Relaxed structures from a DFT study of Mg on Hf's site in HfZrO4 (Pc)

They can include metastable forms and reference structures, such as a clean host or a free molecule. Learned potentials proposed many of the starting structures, and made any amorphous part.

A periodic cell (Hf23MgO96Zr24, charge -2), relaxed in r2SCAN:
144
Lattice="-5.2808 -10.1022 5.078 -5.2348 5.0511 -10.1561 5.2962 -5.0511 -10.1561" pbc="T T T"
Zr -0.096 -1.168 -17.757
O -1.359 -4.862 -16.491
O -1.406 0.183 -16.488
O -0.69 -2.179 -15.931
Hf -2.407 -6.229 -15.223
Hf 0.254 -3.849 -15.232
Hf -2.426 -1.176 -15.235
O -3.794 -5.232 -13.966
O -1.169 -4.863 -13.961
O -3.809 -0.192 -13.963
O -1.191 0.204 -13.975
O -4.53 -7.922 -13.428
O -1.906 -7.223 -13.399
O -4.535 -2.883 -13.409
O 0.714 -2.904 -13.383
O -1.906 -2.157 -13.412
Zr -5.376 -6.246 -12.689
Zr -0.124 -6.232 -12.688
Zr -2.743 -3.863 -12.692
Zr 2.52 -3.856 -12.683
Zr -0.097 -1.162 -12.725
Zr -2.751 1.184 -12.698
Zr -2.737 -8.963 -12.649
O -4.093 -10.194 -11.488
O -1.319 -9.86 -11.435
O -4.007 -5.23 -11.414
O 1.253 -5.244 -11.402
O -1.376 -4.853 -11.407
O 3.896 -4.865 -11.408
O -3.997 -0.19 -11.41
O -1.365 0.196 -11.422
O -3.317 -7.891 -10.85
O -5.954 -7.241 -10.865
O -3.312 -2.852 -10.855
O -5.942 -2.183 -10.86
O -0.678 -2.182 -10.856
O -3.323 2.196 -10.882
O -0.673 -7.216 -10.834
O 1.955 -2.877 -10.819
Hf -5.05 -8.951 -10.159
Hf 0.167 -8.964 -10.164
Hf 2.831 -6.235 -10.153
Hf -5.055 -3.872 -10.157
Hf 0.202 -3.872 -10.153
Mg -2.398 -11.346 -10.054
Hf -2.42 -6.228 -10.146
Hf -2.413 -1.156 -10.146
Hf -5.049 1.177 -10.149
O -3.853 -10.303 -8.91
O -1.173 -9.894 -8.861
O -3.811 -5.233 -8.889
O 1.45 -5.246 -8.883
O -6.441 -4.861 -8.897
O -1.18 -4.856 -8.879
O 4.086 -4.855 -8.884
O -3.805 -0.173 -8.875
O -6.446 0.19 -8.892
O -1.157 0.179 -8.895
O -4.566 2.178 -8.35
O -4.545 -7.93 -8.337
O 0.708 -7.939 -8.323
O -7.188 -7.213 -8.339
O -1.929 -7.215 -8.323
O 3.33 -7.219 -8.336
O -4.555 -2.882 -8.332
O 0.7 -2.89 -8.322
O -7.181 -2.164 -8.336
O -1.925 -2.169 -8.334
O -1.9 -12.284 -8.212
Zr -2.768 -8.977 -7.669
Zr -0.165 -11.284 -7.626
Zr 2.49 -8.924 -7.617
Zr -0.143 -6.251 -7.613
Zr -5.394 -6.24 -7.623
Zr -8.036 -3.866 -7.627
Zr -2.766 -3.868 -7.609
Zr 2.49 -3.87 -7.614
Zr -5.395 -1.173 -7.61
Zr -0.138 -1.176 -7.615
Zr -2.781 1.242 -7.544
O -4.011 -10.301 -6.339
O 1.243 -10.294 -6.334
O -1.39 -9.904 -6.322
O -9.287 -5.236 -6.347
O -4.03 -5.245 -6.336
O 1.222 -5.238 -6.331
O -6.653 -4.86 -6.349
O -1.406 -4.87 -6.328
O -4.031 -0.218 -6.322
O -1.4 0.159 -6.337
O -3.328 -7.921 -5.788
O 1.923 -7.914 -5.785
O -5.964 -7.245 -5.805
O -0.695 -7.236 -5.765
O -8.591 -2.863 -5.796
O -3.335 -2.871 -5.779
O 1.921 -2.859 -5.778
O -5.966 -2.195 -5.78
O -0.711 -2.202 -5.786
O -3.372 2.182 -5.806
O -0.68 -12.274 -5.733
Hf 0.202 -13.975 -5.067
Hf -2.432 -11.28 -5.076
Hf -5.063 -8.922 -5.078
Hf 0.187 -8.939 -5.08
Hf -7.704 -6.219 -5.094
Hf -2.456 -6.24 -5.075
Hf -5.081 -3.887 -5.07
Hf 0.178 -3.88 -5.077
Hf -2.452 -1.177 -5.073
O -3.819 -10.297 -3.813
O -1.191 -9.913 -3.803
O -9.086 -5.246 -3.833
O -3.826 -5.235 -3.812
O -6.468 -4.875 -3.83
O -1.197 -4.862 -3.807
O -3.829 -0.196 -3.806
O -1.194 0.186 -3.814
O -4.555 -7.932 -3.267
O -7.199 -7.229 -3.305
O -4.571 -2.885 -3.256
O 0.692 -2.887 -3.259
O -1.936 -2.17 -3.253
O -1.945 -12.261 -3.236
O -1.931 -7.215 -3.248
Zr -2.786 -8.919 -2.537
Zr -5.459 -6.24 -2.49
Zr -0.146 -6.231 -2.536
Zr -2.789 -3.874 -2.531
Zr -0.15 -1.178 -2.539
O -4.044 -10.286 -1.262
O -1.404 -9.907 -1.256
O -4.014 -5.26 -1.255
O -1.395 -4.86 -1.257
O -5.981 -7.284 -0.759
O -3.328 -7.923 -0.698
O -3.356 -2.867 -0.709
O -0.719 -2.192 -0.707
Hf -2.457 -11.274 -0.006
Hf -5.108 -8.905 -0.009
Hf -2.457 -6.222 -0.001
O -3.838 -10.303 1.266
O -3.846 -5.243 1.261
O -4.575 -7.935 1.807
